Relaxed surfaces of Ca2Ir2Ge (Immm)

Miller indices refer to the conventional cell with roughly a = 4.0 Å, b = 5.7 Å, c = 9.1 Å. A slab's termination, or an adsorbate's site, needn't be the most stable one. Unless it was free, the lattice is the bulk crystal's, which may come from another functional.

A (001) slab (6 Ca, 3 Ge and 6 Ir atoms), relaxed in r2SCAN:
15
Lattice="3.9558 0 0 0 5.6536 0 0 0 27.8678" pbc="T T F"
Ca 0 0 7.685
Ge 0 2.827 9.269
Ir 1.978 1.328 9.376
Ir 1.978 4.326 9.376
Ca 0 0 11.23
Ca 1.978 2.827 12.051
Ge 1.978 0 13.934
Ir 0 1.534 13.934
Ir 0 4.119 13.934
Ca 1.978 2.827 15.816
Ca 0 0 16.638
Ir 1.978 1.328 18.492
Ir 1.978 4.326 18.492
Ge 0 2.827 18.599
Ca 0 0 20.183
